Relaxed surfaces of ZrYBiO4Se (R3m)

Miller indices refer to the conventional cell with roughly a = 3.8 Å, c = 30.3 Å. A slab's termination, or an adsorbate's site, needn't be the most stable one. Unless it was free, the lattice is the bulk crystal's, which may come from another functional.

A (10-14) slab (4 Bi, 16 O, 4 Se, 4 Y and 4 Zr atoms), relaxed in r2SCAN+rVV10 with the first 16 atoms held:
32
Lattice="3.7899 0 0 0 10.7267 0 0 0 26.0724" pbc="T T F"
O 1.895 3.39 10.647
O 0 0.391 10.788
Bi 0 4.506 11.346
Zr 1.895 1.377 11.546
Se 1.895 6.875 11.486
Y 0 9.104 11.688
O 0 2.427 12.275
O 1.895 10.127 12.429
O 0 4.729 13.643
O 1.895 1.73 13.785
Bi 1.895 5.845 14.343
Zr 0 2.716 14.543
Se 0 8.214 14.482
Y 1.895 10.443 14.685
O 1.895 3.766 15.272
O 0 0.74 15.426
O 0 1.874 7.688
O 1.895 9.831 7.959
Bi 1.895 3.011 8.261
Se 0 5.578 8.279
Zr 0 0.048 8.719
Y 1.895 7.763 8.732
O 1.895 1.15 9.405
O 0 8.734 9.518
O 1.895 6.181 16.599
O 0 3.048 16.652
Zr 1.895 3.998 17.35
Bi 0 7.154 17.411
Y 0 1.126 17.699
Se 1.895 9.631 17.695
O 0 5.048 18.127
O 1.895 2.207 18.306
